Relaxed surfaces of Mg3Ni2 (P4/mbm)

Miller indices refer to the conventional cell with roughly a = 6.6 Å, c = 3.7 Å. A slab's termination, or an adsorbate's site, needn't be the most stable one. Unless it was free, the lattice is the bulk crystal's, which may come from another functional.

A (201) slab (18 Mg and 12 Ni atoms), relaxed in RPBE with the first 10 atoms held:
30
Lattice="6.6978 0 0 0 10.133 0 0 0 20.615" pbc="T T F"
Ni 5.852 1.198 9.673
Ni 4.194 6.265 9.673
Mg 4.454 3.549 9.88
Mg 5.593 8.615 9.88
Mg 3.349 0.639 10.307
Mg 0 5.706 10.307
Mg 1.105 2.796 10.735
Mg 2.244 7.863 10.735
Ni 0.846 0.08 10.942
Ni 2.503 5.147 10.942
Mg 4.461 0.61 7.4
Ni 4.251 3.289 7.394
Mg 5.586 5.676 7.4
Ni 5.796 8.355 7.394
Mg 0.071 2.792 7.62
Mg 3.278 7.859 7.62
Mg 2.288 4.96 8.209
Mg 1.061 10.026 8.209
Ni 2.46 2.219 8.465
Ni 0.889 7.286 8.465
Ni 5.809 4.126 12.15
Ni 4.238 9.192 12.15
Mg 5.637 1.385 12.406
Mg 4.41 6.452 12.406
Mg 3.42 3.553 12.995
Mg 6.627 8.619 12.995
Mg 2.237 0.669 13.215
Ni 0.902 3.056 13.221
Mg 1.112 5.735 13.215
Ni 2.447 8.123 13.221

A (201) slab (18 Mg and 12 Ni atoms), relaxed in RPBE with the first 16 atoms held:
30
Lattice="6.6978 0 0 0 10.133 0 0 0 20.615" pbc="T T F"
Mg 4.461 0.61 6.15
Ni 4.251 3.289 6.144
Mg 5.586 5.676 6.15
Ni 5.796 8.355 6.144
Mg 0.071 2.792 6.37
Mg 3.278 7.859 6.37
Mg 2.288 4.96 6.959
Mg 1.061 10.026 6.959
Ni 2.46 2.219 7.215
Ni 0.889 7.286 7.215
Ni 5.852 1.198 8.423
Ni 4.194 6.265 8.423
Mg 4.454 3.549 8.63
Mg 5.593 8.615 8.63
Mg 3.349 0.639 9.057
Mg 0 5.706 9.057
Mg 1.121 2.812 9.397
Mg 2.228 7.879 9.397
Ni 0.811 0.08 9.75
Ni 2.538 5.146 9.75
Ni 5.8 4.154 10.88
Ni 4.246 9.22 10.88
Mg 5.64 1.425 11.152
Mg 4.407 6.491 11.152
Mg 3.443 3.579 11.77
Mg 6.604 8.646 11.77
Ni 0.929 3.105 11.885
Ni 2.42 8.172 11.885
Mg 2.233 0.709 11.958
Mg 1.116 5.776 11.958

A (201) slab with H added as an adsorbate (1 H, 18 Mg and 12 Ni atoms), relaxed in RPBE with the first 16 atoms held:
31
Lattice="6.6978 0 0 0 10.133 0 0 0 20.615" pbc="T T F"
Mg 4.461 0.61 6.15
Ni 4.251 3.289 6.144
Mg 5.586 5.676 6.15
Ni 5.796 8.355 6.144
Mg 0.071 2.792 6.37
Mg 3.278 7.859 6.37
Mg 2.288 4.96 6.959
Mg 1.061 10.026 6.959
Ni 2.46 2.219 7.215
Ni 0.889 7.286 7.215
Ni 5.852 1.198 8.423
Ni 4.194 6.265 8.423
Mg 4.454 3.549 8.63
Mg 5.593 8.615 8.63
Mg 3.349 0.639 9.057
Mg 0 5.706 9.057
Mg 1.12 2.815 9.39
Mg 2.229 7.884 9.397
Ni 0.812 0.096 9.743
Ni 2.539 5.141 9.761
Ni 5.838 4.108 10.885
Ni 4.22 9.211 10.892
Mg 5.631 1.41 11.134
Mg 4.411 6.477 11.151
Mg 6.597 8.623 11.74
Mg 3.452 3.583 11.753
Mg 2.216 0.643 11.947
Ni 0.975 3.054 11.923
Ni 2.408 8.12 11.899
Mg 1.085 5.748 11.96
H 2.076 2.473 12.914

A (201) slab with H added as an adsorbate (1 H, 18 Mg and 12 Ni atoms), relaxed in RPBE with the first 16 atoms held:
31
Lattice="6.6978 0 0 0 10.133 0 0 0 20.615" pbc="T T F"
Mg 4.461 0.61 6.15
Ni 4.251 3.289 6.144
Mg 5.586 5.676 6.15
Ni 5.796 8.355 6.144
Mg 0.071 2.792 6.37
Mg 3.278 7.859 6.37
Mg 2.288 4.96 6.959
Mg 1.061 10.026 6.959
Ni 2.46 2.219 7.215
Ni 0.889 7.286 7.215
Ni 5.852 1.198 8.423
Ni 4.194 6.265 8.423
Mg 4.454 3.549 8.63
Mg 5.593 8.615 8.63
Mg 3.349 0.639 9.057
Mg 0 5.706 9.057
Mg 1.124 2.819 9.393
Mg 2.23 7.88 9.372
Ni 0.807 0.065 9.773
Ni 2.534 5.159 9.757
Ni 5.806 4.171 10.886
Ni 4.298 9.241 10.907
Mg 5.649 1.46 11.147
Mg 4.401 6.483 11.12
Mg 3.446 3.59 11.766
Mg 6.631 8.658 11.781
Ni 0.938 3.117 11.878
Ni 2.426 8.183 11.866
Mg 2.238 0.733 11.955
Mg 1.107 5.789 11.953
H 4.041 8.382 12.29

A (201) slab with H added as an adsorbate (1 H, 18 Mg and 12 Ni atoms), relaxed in RPBE with the first 16 atoms held:
31
Lattice="6.6978 0 0 0 10.133 0 0 0 20.615" pbc="T T F"
Mg 4.461 0.61 6.15
Ni 4.251 3.289 6.144
Mg 5.586 5.676 6.15
Ni 5.796 8.355 6.144
Mg 0.071 2.792 6.37
Mg 3.278 7.859 6.37
Mg 2.288 4.96 6.959
Mg 1.061 10.026 6.959
Ni 2.46 2.219 7.215
Ni 0.889 7.286 7.215
Ni 5.852 1.198 8.423
Ni 4.194 6.265 8.423
Mg 4.454 3.549 8.63
Mg 5.593 8.615 8.63
Mg 3.349 0.639 9.057
Mg 0 5.706 9.057
Mg 1.124 2.821 9.382
Mg 2.236 7.891 9.36
Ni 0.834 0.084 9.749
Ni 2.527 5.162 9.757
Ni 5.776 4.19 10.873
Ni 4.233 9.312 10.984
Mg 5.661 1.484 11.141
Mg 4.377 6.546 11.12
Mg 3.435 3.633 11.779
Ni 2.329 8.228 11.818
Mg 6.557 8.699 11.788
Ni 0.933 3.186 11.85
Mg 2.183 0.788 11.961
Mg 1.085 5.848 11.95
H 4.856 9.967 12.263
